Relaxed crystal structures

BaSrSiSe4 (P21/m), relaxed in r2SCAN+rVV10:
{"group": "P2_1/m", "cell": {"a": 6.883, "b": 6.969, "c": 8.866, "beta": 108.6}, "sites": [["Ba", "2e", 0.2097, 0.25, 0.0447], ["Sr", "2e", 0.2775, 0.25, 0.5715], ["Si", "2e", 0.789, 0.25, 0.2159], ["Se", "2e", 0.5838, 0.25, 0.3724], ["Se", "2e", 0.6375, 0.25, 0.9456], ["Se", "4f", -0.0025, 0.0045, 0.7187]]}

BaSrSiO4 (P21/m), relaxed in r2SCAN+rVV10:
{"group": "P2_1/m", "cell": {"a": 5.47, "b": 5.746, "c": 7.353, "beta": 110.21}, "sites": [["Ba", "2e", 0.1721, 0.25, 0.4165], ["Sr", "2e", 0.3095, 0.25, 0.9793], ["Si", "2e", 0.7176, 0.25, 0.7954], ["O", "2e", 0.8686, 0.25, 0.0312], ["O", "2e", 0.9229, 0.25, 0.6785], ["O", "4f", 0.4727, 0.5221, 0.2586]]}

BaSrSiS4 (P21/m), relaxed in r2SCAN+rVV10:
{"group": "P2_1/m", "cell": {"a": 6.552, "b": 6.684, "c": 8.597, "beta": 108.87}, "sites": [["Ba", "2e", 0.2116, 0.25, 0.4226], ["Sr", "2e", 0.283, 0.25, 0.9544], ["Si", "2e", 0.7088, 0.25, 0.7994], ["S", "2e", 0.8799, 0.25, 0.0546], ["S", "2e", 0.908, 0.25, 0.6467], ["S", "4f", 0.5006, 0.4998, 0.2562]]}

NaBaPS4 (P21/m), relaxed in r2SCAN+rVV10:
{"group": "P2_1/m", "cell": {"a": 6.612, "b": 6.616, "c": 8.652, "beta": 103.23}, "sites": [["Na", "2e", 0.2277, 0.25, 0.0363], ["Ba", "2e", 0.2226, 0.25, 0.5376], ["P", "2e", 0.7986, 0.25, 0.7263], ["S", "2e", 0.5775, 0.25, 0.8531], ["S", "2e", 0.6813, 0.25, 0.4822], ["S", "4f", 0.0123, 0.5027, 0.2238]]}

NaSrPS4 (P21/m), relaxed in r2SCAN+rVV10:
{"group": "P2_1/m", "cell": {"a": 6.536, "b": 6.539, "c": 8.176, "beta": 105.27}, "sites": [["Na", "2e", 0.2399, 0.25, 0.049], ["Sr", "2e", 0.2266, 0.25, 0.5478], ["P", "2e", 0.7882, 0.25, 0.7112], ["S", "2e", 0.5846, 0.25, 0.8599], ["S", "2e", 0.6429, 0.25, 0.4552], ["S", "4f", 0.0138, 0.5022, 0.2385]]}
